Relaxed structures from a DFT study of these cases:
- cleavage on the (10-10) plane of ZnO (P63mc); wurtzite structure
- the (10-10) surface of ZnO (P63mc); wurtzite structure, cut between atomic planes 1.87 Å apart, with Zn and O outermost on both sides

They can include metastable forms, forms that only their symmetry keeps from distorting, and reference structures, such as a clean host or a free molecule. Many lattices were held, and may come from another functional. Learned potentials proposed many of the starting structures, and made any amorphous part.

A slab (14 O and 14 Zn atoms), relaxed in r2SCAN with the first 8 atoms held:
28
Lattice="3.24 0 0 0 5.2167 0 0 0 30.3" pbc="T T F"
O 1.62 0.634 12.797
Zn 1.62 2.616 12.797
Zn 1.62 0.008 14.668
O 1.62 3.242 14.668
O 0 0.634 15.603
Zn 0 2.616 15.603
Zn 0 0.008 17.474
O 0 3.242 17.474
O 3.233 3.202 6.27
Zn 3.234 5.018 6.595
Zn 1.613 2.597 7.085
O 1.614 0.624 7.206
O 1.613 3.234 9.044
Zn 1.614 5.199 9.125
O 3.234 0.638 10.005
Zn 3.233 2.625 9.971
O 0 3.239 11.859
Zn 0 5.216 11.875
O 1.62 0.627 18.415
Zn 1.62 2.605 18.393
Zn 1.626 0.007 20.305
O 1.626 3.236 20.268
O 0.006 0.616 21.23
Zn 0.006 2.582 21.152
O 0.006 3.219 23.071
Zn 0.006 5.192 23.187
Zn 1.626 2.397 23.687
O 1.626 0.579 24.002
